Relaxed structures: amorphous W51Y20P17Al12

A learned potential made each cell by melting and quenching, and DFT then relaxed it at 0 K.

A cell of the glass, with its volume free (Al12P17W50Y19), relaxed in r2SCAN:
98
Lattice="12.1942 0 0 0 12.1942 0 0 0 12.1942" pbc="T T T"
Y 0.458 6.177 0.048
W 8.712 2.892 0.243
W 3.101 4.258 0.21
P 3.651 1.918 0.263
P 11.042 3.838 0.25
W 7.363 5.378 0.531
W 5.913 2.882 0.625
W 11.232 1.404 0.799
Y 5.57 8.284 0.766
P 3.155 6.824 0.922
W 8.655 7.615 0.887
W 8.706 0.108 1.143
Al 1.076 3.03 1.343
P 9.296 9.967 1.503
Al 5.956 12.089 1.533
Al 5.079 5.156 1.781
W 9.742 5.363 1.811
Al 1.335 0.201 1.88
W 3.898 10.622 2.488
W 9.886 2.717 2.553
Y 1.406 8.837 2.705
Y 3.976 2.139 2.944
W 7.352 3.888 2.914
P 11.831 6.175 2.89
Y 2.273 5.241 2.988
W 7.253 6.58 3.098
W 7.536 1.236 3.181
Y 7.127 9.781 3.249
W 4.51 7.354 3.268
Y 10.422 11.89 3.542
Y 10.306 8.293 3.66
Al 5.067 4.805 4.293
W 9.784 5.196 4.335
W 2.388 11.701 4.306
Y 0.44 2.244 4.41
W 5.313 12.018 4.364
P 2.425 7.384 4.687
W 4.007 9.395 4.69
P 0.268 10.455 4.662
W 9.12 2.754 5.086
P 2.722 3.698 5.139
W 6.302 2.417 5.185
P 8.86 10.026 5.404
W 7.243 4.976 5.618
W 5.865 7.373 5.559
W 8.19 0.19 5.672
Y 0.385 5.682 5.714
W 3.604 1.478 5.883
W 8.216 7.664 5.896
W 6.278 10.147 6.183
P 11.13 3.467 6.472
W 1.058 12.18 6.549
W 10.953 10.76 6.59
Y 3.712 5.939 6.705
Y 1.364 8.877 6.737
Al 10.701 7.809 6.759
W 3.69 11.066 6.766
W 9.546 5.294 6.922
W 6.019 0.532 7.026
W 10.371 1.119 6.976
P 4.263 8.666 7.069
W 7.923 2.873 7.556
W 5.365 3.291 7.586
Y 1.917 3.176 7.78
W 8.513 10.26 7.842
W 6.697 5.702 8.033
W 6.365 8.404 8.301
W 3.687 0.695 8.546
P 0.288 1.204 8.486
Al 1.329 5.962 8.672
W 8.819 7.613 8.705
W 8.291 0.592 8.949
W 10.932 9.466 8.916
W 1.24 11.025 8.91
Al 5.956 11.046 8.975
P 8.77 5.044 9.067
W 11.054 6.427 9.073
W 3.453 9.636 9.128
P 6.088 1.584 9.208
W 10.767 11.966 9.33
Y 10.641 3.027 9.595
Al 0.957 8.388 9.847
W 4.258 2.717 10.222
W 7.326 3.592 10.243
Y 3.657 6.827 10.248
P 2.14 4.239 10.25
P 5.536 9.028 10.448
W 6.991 6.857 10.522
Y 1.397 1.518 10.938
Al 10.353 8.007 11.049
Y 8.156 10.117 10.993
P 9.562 0.732 11.17
Al 5.351 4.911 11.193
W 9.585 5.508 11.215
W 7.025 0.988 11.42
Y 4.124 11.578 11.463
Al 2.4 9.133 12.017
Y 11.578 10.623 12.07

A cell of the glass, with its volume free (Al12P17W52Y21), relaxed in r2SCAN:
102
Lattice="12.3934 0 0 0 12.3934 0 0 0 12.3934" pbc="T T T"
P 5.548 3.849 0.015
W 8.096 4.11 0.312
W 9.859 6.07 0.43
W 0.609 5.656 0.521
P 2.714 7.062 0.502
P 1.426 10.154 0.569
W 3.217 4.518 0.742
Y 8.791 9.04 0.692
W 10.714 3.496 0.764
W 3.735 11.49 0.757
Al 8.583 11.974 0.859
W 5.552 8.795 1.032
W 1.211 0.176 1.344
Al 7.36 6.548 1.532
Al 11.599 7.779 1.543
Al 11.031 0.876 1.563
W 0.787 2.982 1.612
Al 8.592 2.023 2.025
W 3.169 9.039 2.001
W 4.591 6.656 2.286
Y 3.646 1.787 2.642
W 11.561 5.303 2.67
Y 6.099 4.176 2.765
Al 8.962 4.726 2.767
W 1.829 6.293 2.804
Y 6.053 11.322 2.945
Y 0.072 10.188 3.126
P 3.376 4.455 3.187
P 8.007 9.356 3.263
Al 2.815 11.539 3.33
W 9.61 7.41 3.442
W 10.807 2.747 3.504
W 0.499 1.133 3.676
W 6.458 7.58 3.874
Y 9.623 11.605 3.905
P 1.819 8.352 4.018
W 12.072 7.091 4.499
Y 1.115 4.006 4.849
W 4.4 5.864 4.873
Y 7.338 2.028 4.978
W 10.42 4.948 5.031
P 4.873 0.808 5.081
P 10.682 9.141 5.057
W 7.876 5.913 5.247
Y 4.134 9.176 5.223
W 4.375 3.315 5.315
W 2.413 1.052 5.468
P 2.053 10.996 5.515
W 8.213 8.882 5.656
Al 2.141 6.713 5.845
Al 12.366 12.019 5.966
P 8.241 11.47 6.249
Y 10.031 1.291 6.633
W 5.726 7.143 6.614
W 9.995 7.223 6.556
Al 5.809 11.425 6.684
P 11.325 3.628 6.776
W 6.203 4.533 6.828
Y 0.648 8.979 6.825
P 2.656 2.959 7.043
W 0.555 1.949 7.14
W 9.11 4.583 7.343
P 7.719 2.613 7.638
Y 5.003 1.758 8.018
W 3.809 4.793 8.047
Y 10.351 10.532 7.962
W 7.566 9.67 8.142
Y 2.797 11.532 8.099
Y 0.364 5.551 8.151
W 7.685 6.905 8.153
Al 4.944 9.082 8.296
W 7.751 0.167 8.41
W 3.026 7.242 8.361
P 11.132 7.912 8.576
W 12.363 0.264 8.943
W 5.321 6.514 9.385
P 0.681 10.324 9.439
W 5.777 11.289 9.448
W 1.931 1.986 9.519
Y 10.81 3.034 9.537
W 9.813 6.102 9.549
P 10.014 0.381 9.681
Y 7.036 3.956 9.914
W 9.143 8.686 10.017
W 3.928 3.732 10.512
W 6.508 8.75 10.599
W 8.323 11.147 10.648
W 4.018 0.288 10.725
W 2.722 6.061 10.663
Y 0.159 7.958 10.879
Y 3.488 9.22 10.946
P 11.493 5.266 11.023
W 1.136 3.863 11.113
W 1.685 11.888 11.092
W 7.807 6.592 11.184
W 12.377 1.536 11.682
W 9.444 1.551 11.764
Y 11.251 11.041 11.765
W 5.279 6.171 12.03
W 6.109 10.907 12.138
Y 6.363 1.369 12.194
Al 2.667 1.937 12.24

A cell of the glass, with its volume free (Al12P17W50Y19), relaxed in r2SCAN:
98
Lattice="12.1981 0 0 0 12.1981 0 0 0 12.1981" pbc="T T T"
P 6.603 7.181 0.128
W 10.271 10.9 0.231
W 8.95 2.317 0.25
P 5.756 11.434 0.457
Y 3.981 3.673 0.646
P 3.472 8.707 0.932
P 2.133 5.83 1.093
W 8.791 7 1.116
W 8.096 0.035 1.238
W 2.508 10.889 1.22
W 11.159 1.1 1.337
W 1.249 8.044 1.302
W 11.541 5.948 1.613
W 1.65 1.259 1.705
Al 1.015 3.811 1.746
W 10.883 8.665 1.693
Y 5.79 9.16 1.814
Al 6.888 2.751 1.895
W 9.093 4.407 1.949
Al 8.544 9.589 1.998
W 6.737 5.567 2.131
W 0.292 10.739 2.285
Y 4.687 0.734 2.499
Al 10.031 11.396 2.886
Y 3.872 6.667 3.093
W 9.196 1.695 3.166
W 2.906 9.597 3.404
W 11.159 3.474 3.525
Al 5.024 3.829 3.496
W 2.334 2.588 3.79
W 0.694 8.099 3.776
W 10.49 6.485 3.901
W 2.22 11.985 4.027
W 11.904 0.861 4.091
W 0.761 5.354 4.149
Y 7.514 7.583 4.225
Y 7.281 11.186 4.276
W 10.323 9.159 4.381
P 5.094 9.013 4.555
Y 8.124 4.207 4.761
W 3.09 4.515 5.188
W 0.431 10.532 5.277
Al 4.4 11.297 5.32
P 8.079 1.376 5.43
P 2.297 6.822 5.437
W 9.983 11.871 5.478
Al 5.528 5.448 5.565
Al 0.566 2.849 5.677
Y 5.237 1.988 5.896
W 2.75 9.16 5.993
W 10.235 2.351 6.109
W 11.279 4.972 6.078
P 8.507 9.622 6.208
W 0.064 7.682 6.28
W 9.554 7.144 6.453
W 1.92 0.526 6.616
P 2.722 2.872 6.854
P 9.233 4.378 7.214
W 10.727 9.869 7.173
Y 6.062 9 7.346
W 11.582 0.319 7.459
W 7.411 5.953 7.512
Al 3.613 11.141 7.84
Y 3.015 5.571 7.935
P 0.212 5.872 8.082
W 1.144 9.987 8.074
Y 8.23 12.056 8.051
P 6.352 2.539 8.45
Al 3.476 8.521 8.405
Y 0.365 3.178 8.639
W 8.887 8.552 8.616
W 10.009 5.989 8.924
P 5.483 6.616 8.864
W 11.634 8.108 8.894
Y 3.763 1.791 9.124
P 5.689 11.344 9.078
W 1.333 0.119 9.2
Y 8.836 3.128 9.536
W 5.63 4.377 9.805
W 10.672 10.672 9.824
P 1.799 8.245 9.956
W 7.64 6.655 10.145
P 2.948 4.137 10.311
W 11.096 1.076 10.546
Y 3.685 10.349 10.72
P 8.839 0.225 10.877
Y 0.643 5.865 10.93
Y 7.463 9.941 10.959
Y 6.292 1.382 11.078
Al 10.066 8.145 11.131
Y 4.121 6.757 11.312
W 1.237 2.375 11.416
W 9.684 5.323 11.446
W 0.281 9.452 11.425
W 0.722 11.924 11.78
Al 3.337 0.797 11.902
W 7.104 4.568 11.923
W 11.25 3.448 12.148

A cell of the glass, with its volume free (Al12P17W52Y21), relaxed in r2SCAN:
102
Lattice="12.5242 0 0 0 12.5242 0 0 0 12.5242" pbc="T T T"
W 12.52 9.19 0.357
W 9.834 8.674 0.624
W 6.857 2.398 0.679
W 7.337 10.189 1.023
Al 2.34 1.966 1.057
W 5.413 8.097 1.255
Al 0.465 11.931 1.265
W 10.332 11.502 1.441
W 4.81 1.036 1.508
Y 2.111 6.853 1.523
Y 4.597 4.298 1.558
Al 11.281 6.788 1.812
W 7.785 7.244 1.934
P 11.433 4.378 2.05
Al 2.068 9.93 2.067
W 4.784 10.847 2.3
Y 9.482 2.129 2.548
W 7.261 12.4 2.465
Al 7.477 4.567 2.609
W 2.654 12.495 2.766
W 11.789 9.237 2.864
W 9.076 9.862 2.91
P 2.265 4.409 3.32
Al 5.513 6.408 3.285
W 6.315 2.382 3.456
Y 0.407 2.239 3.649
W 3.696 2.305 3.623
W 3.981 8.556 3.579
W 9.801 5.126 3.706
W 6.776 8.779 3.762
W 9.798 7.624 3.935
W 0.402 11.421 4.059
W 10.261 12.089 4.13
Al 1.411 8.529 4.24
W 5.136 12.514 4.394
Y 0.128 5.834 4.581
W 3.233 6.241 4.719
W 2.896 10.734 4.719
W 7.644 6.39 4.806
Al 7.879 10.92 4.893
W 7.852 0.951 5.017
W 5.492 4.448 5.111
W 5.337 10.081 5.524
W 2.325 0.882 5.63
Al 10.173 1.877 5.588
W 2.876 3.629 5.656
W 7.978 3.718 5.695
P 10.664 4.143 5.765
W 5.437 7.397 5.804
W 12.193 0.286 6.136
Y 11.405 9.606 6.09
W 5.418 1.887 6.196
P 1.953 5.591 6.758
Y 10.083 6.518 6.846
Al 1.355 11.046 6.932
W 6.633 11.953 6.939
W 9.451 12.031 6.916
Y 2.838 8.407 7.024
W 3.895 11.917 7.077
Y 7.875 8.974 7.159
Y 0.312 3.056 7.343
W 6.99 5.816 7.361
W 4.3 5.451 7.464
W 7.938 1.525 7.706
P 12.474 7.497 7.74
P 10.654 1.454 7.948
W 3.483 2.318 8.032
W 6.072 3.391 8.221
P 5.343 7.551 8.391
Al 5.475 10.249 8.597
Y 9.33 3.889 8.658
W 12.063 12.167 8.735
W 2.004 0.385 8.774
Al 10.026 10.513 9.038
W 5.389 0.69 9.065
P 8.536 6.665 9.087
P 3.112 10.609 9.126
P 3.959 4.299 9.518
Y 1.523 5.699 9.484
Y 0.601 9.425 9.521
W 7.612 11.727 9.593
W 9.682 0.683 10.028
P 11.802 4.233 10.021
W 7.32 2.064 10.443
Y 10.928 6.762 10.589
Y 3.786 8.326 10.622
Y 6.531 5.145 10.739
Y 7.278 8.452 10.909
Y 0.484 1.958 10.962
P 10.887 9.37 11.056
Y 4.208 2.311 11.215
W 11.777 11.614 11.307
P 1.168 7.515 11.479
W 8.99 10.72 11.58
Y 2.815 11.718 11.875
W 6.011 12.283 11.96
Y 9.711 3.644 12.12
P 4.505 6.401 12.34
P 10.779 1.057 12.394
P 8.885 6.473 12.429
P 5.039 10.068 12.418
W 8.4 0.489 12.51

A cell of the glass, with its volume free (Al12P17W50Y19), relaxed in r2SCAN:
98
Lattice="12.2266 0 0 0 12.2266 0 0 0 12.2266" pbc="T T T"
W 2.803 4.727 0.318
W 11.124 0.215 0.413
W 6.175 6.665 0.357
W 12.22 4.619 0.526
Y 8.035 11.028 0.619
P 2.891 10.964 0.733
P 5.42 11.902 0.679
Al 3.591 7.178 0.883
Al 8.87 1.7 1.001
W 4.025 2.484 0.952
W 7.321 3.934 1.222
W 1.725 0.705 1.419
W 10.997 6.717 1.526
P 7.383 8.506 1.49
Y 0.578 9.617 1.518
W 11.605 2.235 1.904
Y 4.936 9.497 1.92
W 9.844 4.128 1.994
Al 9.769 9.044 1.997
Al 8.365 6.329 2.092
Al 1.766 3.344 2.196
P 0.039 12.092 2.935
Y 6.159 1.306 2.995
Y 4.618 4.681 2.954
Y 1.502 6.363 2.964
P 3.357 1.528 3.184
Y 9.596 0.002 3.341
Y 2.645 11.137 3.87
W 11.046 7.921 4.049
P 10.383 2.85 4.147
W 10.784 5.443 4.262
Y 7.745 8.296 4.284
Y 8.019 4.376 4.429
P 4.499 8.581 4.484
Y 0.757 2.13 4.708
P 1.016 8.553 4.747
P 2.394 4.552 5.124
P 5.739 3.268 5.272
Y 5.67 10.895 5.525
Y 11.899 11.017 5.541
Al 7.061 1.239 5.889
W 0.569 6.09 5.858
P 9.934 9.089 5.894
W 8.642 11.194 5.907
W 9.669 1.432 6.099
Y 3.736 1.88 6.441
P 7.271 6.52 6.488
W 9.78 6.616 6.499
Al 5.636 8.182 6.516
P 2.14 11.883 6.522
W 10.804 3.887 6.65
Y 2.713 9.185 6.852
Y 4.296 5.36 7.013
W 11.946 8.417 7.087
Y 7.581 3.851 7.325
W 1.354 3.905 7.424
W 7.981 9.09 7.431
Al 11.954 1.382 7.457
P 5.443 0.056 7.785
W 7.769 11.993 8.118
W 11.805 6.071 8.247
W 10.321 11.364 8.306
W 5.654 9.826 8.54
P 4.378 7.688 8.55
W 0.765 11.175 8.591
W 9.564 2.085 8.711
W 2.013 6.957 8.742
W 3.344 11.857 8.859
Al 9.561 4.896 9.071
Al 9.966 8.004 9.111
W 1.809 1.77 9.165
P 5.663 4.155 9.188
W 11.795 3.491 9.353
Y 7.025 6.735 9.405
W 6.064 1.682 9.46
W 0.364 8.735 9.633
W 8.317 9.967 9.916
W 1.68 4.834 10.045
W 11.532 0.857 10.065
W 3.724 3.055 10.27
W 7.714 3.478 10.46
W 5.996 11.495 10.472
Al 3.935 6.26 10.613
W 8.772 0.613 10.676
Y 3.299 9.334 10.662
W 11.181 6.109 10.846
W 10.825 10.501 10.881
W 1.285 11.676 11.128
W 3.704 0.613 11.311
Al 6.306 8.961 11.256
W 10.377 3.002 11.482
W 5.498 4.381 11.707
W 1.364 6.901 11.739
W 1.169 2.374 11.78
W 8.915 8.055 11.796
P 11.385 8.319 11.838
W 8.868 5.316 11.861
W 6.46 1.616 12.052

A cell of the glass, with its volume free (Al12P17W52Y21), relaxed in r2SCAN:
102
Lattice="12.3816 0 0 0 12.3816 0 0 0 12.3816" pbc="T T T"
Y 0.325 6.731 0.476
P 9.826 1.654 0.708
P 0.406 3.599 0.726
W 6.715 3.946 0.727
Y 12.253 0.397 0.851
Y 9.842 4.504 1.02
W 5.623 12.125 0.983
Al 4.046 5.059 1.124
W 8.888 11.717 1.06
Y 6.477 6.837 1.427
Al 7.043 9.82 1.592
P 5.534 2.102 1.717
W 4.302 9.182 1.724
Y 2.801 2.288 1.813
P 2.536 7.42 1.951
W 3.22 11.517 1.967
P 10.757 10.769 2.142
Y 9.915 8.175 2.245
Y 0.811 9.75 2.366
Y 8.026 1.904 2.749
P 7.733 4.575 2.95
W 1.734 4.957 2.862
P 11.534 5.629 3.039
P 1.255 0.386 3.087
Y 11.683 2.573 3.229
W 5.278 4.123 3.324
Al 5.141 10.849 3.634
W 3.85 6.285 3.772
W 0.897 7.166 3.995
W 3.172 8.993 4.038
Y 8.153 11.343 4.064
Al 8.432 6.42 4.213
Y 5.155 1.249 4.424
Y 6.015 8.109 4.523
W 2.527 11.65 4.711
Y 11.648 11.782 4.668
P 9.521 1.234 4.905
Al 3.097 3.618 4.891
P 11.325 8.743 4.964
W 9.599 3.94 5.095
W 0.395 4.381 5.108
W 7.03 4.131 5.353
W 10.794 6.368 5.363
W 1.226 9.393 5.657
W 5.046 5.593 6.101
W 0.823 1.884 6.217
Y 8.684 9.016 6.204
W 7.582 1.78 6.427
W 3.329 7.53 6.481
Al 3.228 1.139 6.596
Al 0.766 6.669 6.67
Y 4.484 10.452 6.711
W 10.675 2.174 6.803
W 8.487 5.991 6.857
W 9.6 12.017 6.907
W 5.01 3.242 7.09
W 11.448 10.183 7.126
W 1.353 11.583 7.189
P 5.504 0.799 7.402
W 11.317 4.76 7.498
Al 7.253 11.51 7.529
Y 2.176 4.238 7.619
Al 5.957 7.684 7.592
W 10.823 7.688 7.79
W 8.717 3.54 7.982
W 1.609 8.724 8.265
P 0.157 2.567 8.429
W 11.511 0.213 8.549
W 6.618 5.218 8.617
W 3.997 6.18 8.935
P 2.821 10.873 8.939
W 8.392 7.667 8.969
W 8.648 0.977 9.148
W 6.283 2.327 9.244
Al 6.692 9.666 9.234
W 9.429 10.283 9.227
W 0.092 6.539 9.378
W 4.007 8.723 9.407
P 4.076 3.493 9.491
W 9.765 5.531 9.496
W 11.927 9.861 9.644
Y 2.153 1.144 9.68
Y 5.126 11.986 9.994
P 2.128 7.268 10.371
W 6.109 7.364 10.403
Y 10.908 2.855 10.507
W 7.901 3.733 10.717
W 10.536 7.744 10.802
P 0.078 11.908 10.785
Al 10.068 12.313 11.026
W 5.387 5.004 11.14
Y 2.176 4.47 11.172
W 8.169 6.185 11.447
W 7.618 11.253 11.358
W 8.269 8.806 11.635
Y 2.19 10.212 11.602
W 4.993 2.38 11.658
W 7.685 1.41 11.752
Al 5.48 9.538 11.807
W 3.813 7.333 11.99
W 10.855 9.993 12.065
P 3.483 0.394 12.187
